Relaxed crystal structures

KSn3As3 (Pnma), relaxed in r2SCAN+rVV10:
{"group": "Pnma", "cell": {"a": 10.279, "b": 4.1, "c": 19.242}, "sites": [["K", "4c", 0.2182, 0.25, 0.0426], ["Sn", "4c", 0.0145, 0.25, 0.6212], ["Sn", "4c", 0.3323, 0.25, 0.3516], ["Sn", "4c", 0.3874, 0.25, 0.7414], ["As", "4c", 0.0126, 0.25, 0.8806], ["As", "4c", 0.13, 0.25, 0.4321], ["As", "4c", 0.2762, 0.25, 0.2186]]}

Ca5Sn2As6 (Pbam), relaxed in r2SCAN+rVV10:
{"group": "Pbam", "cell": {"a": 11.806, "b": 13.577, "c": 4.124}, "sites": [["Ca", "2a", 0, 0, 0], ["Ca", "4g", 0.1234, 0.2396, 0], ["Ca", "4g", 0.128, 0.5656, 0], ["Sn", "4h", 0.2141, 0.8927, 0.5], ["As", "4g", 0.1259, 0.7982, 0], ["As", "4h", 0.0674, 0.3877, 0.5], ["As", "4h", 0.1693, 0.0808, 0.5]]}

Sr14Sn3As12 (R3), relaxed in r2SCAN+rVV10:
{"group": "R3", "cell": {"a": 13.058, "c": 17.267}, "sites": [["Sr", "3a", 0, 0, 0], ["Sr", "3a", 0, 0, 0.2139], ["Sr", "9b", 0.0423, 0.4435, 0.8244], ["Sr", "9b", 0.046, 0.5951, 0.5825], ["Sr", "9b", 0.0476, 0.5972, 0.0881], ["Sr", "9b", 0.0721, 0.4771, 0.3423], ["Sn", "3a", 0, 0, 0.4011], ["Sn", "3a", 0, 0, 0.5653], ["Sn", "3a", 0, 0, 0.792], ["As", "9b", 0.1605, 0.7094, 0.768], ["As", "9b", 0.1671, 0.4629, 0.0086], ["As", "9b", 0.1694, 0.7205, 0.2627], ["As", "9b", 0.1705, 0.4564, 0.5278]]}
